Relaxed crystal structures

NiAl3 (Pnma), relaxed in r2SCAN:
{"group": "Pnma", "cell": {"a": 6.587, "b": 7.305, "c": 4.761}, "sites": [["Ni", "4c", 0.8703, 0.25, 0.9441], ["Al", "4c", 0.0098, 0.25, 0.4159], ["Al", "8d", 0.1707, 0.0568, 0.8657]]}

RuAl3 (P42/mnm), relaxed in r2SCAN:
{"group": "P4_2/mnm", "cell": {"a": 6.493, "c": 6.549}, "sites": [["Ru", "4f", 0.3422, 0.3422, 0], ["Al", "4c", 0, 0.5, 0], ["Al", "8j", 0.1554, 0.1554, 0.2654]]}

OsAl3 (P42/mnm), relaxed in r2SCAN:
{"group": "P4_2/mnm", "cell": {"a": 6.511, "c": 6.642}, "sites": [["Os", "4f", 0.3403, 0.3403, 0], ["Al", "4c", 0, 0.5, 0], ["Al", "8j", 0.1549, 0.1549, 0.2667]]}

PtAl3 (P63/mmc), relaxed in r2SCAN:
{"group": "P6_3/mmc", "cell": {"a": 4.371, "c": 7.623}, "sites": [["Pt", "2c", "1/3", "2/3", 0.25], ["Al", "2b", 0, 0, 0.25], ["Al", "4f", "1/3", "2/3", 0.5788]]}

RuAl3 (P63/mmc), relaxed in r2SCAN:
{"group": "P6_3/mmc", "cell": {"a": 4.208, "c": 7.949}, "sites": [["Ru", "2c", "1/3", "2/3", 0.25], ["Al", "2b", 0, 0, 0.25], ["Al", "4f", "1/3", "2/3", 0.5786]]}

OsAl3 (P63/mmc), relaxed in PBE:
{"group": "P6_3/mmc", "cell": {"a": 4.258, "c": 7.993}, "sites": [["Os", "2c", "1/3", "2/3", 0.25], ["Al", "2b", 0, 0, 0.25], ["Al", "4f", "1/3", "2/3", 0.5785]]}

PtAl3 (Pnma), relaxed in r2SCAN:
{"group": "Pnma", "cell": {"a": 6.828, "b": 7.642, "c": 4.993}, "sites": [["Pt", "4c", 0.8714, 0.25, 0.9544], ["Al", "4c", -0.0086, 0.25, 0.4368], ["Al", "8d", 0.1664, 0.0511, 0.8444]]}

MoAl3 (P63/mmc), relaxed in r2SCAN:
{"group": "P6_3/mmc", "cell": {"a": 4.306, "c": 8.254}, "sites": [["Mo", "2c", "1/3", "2/3", 0.25], ["Al", "2b", 0, 0, 0.25], ["Al", "4f", "1/3", "2/3", 0.5761]]}
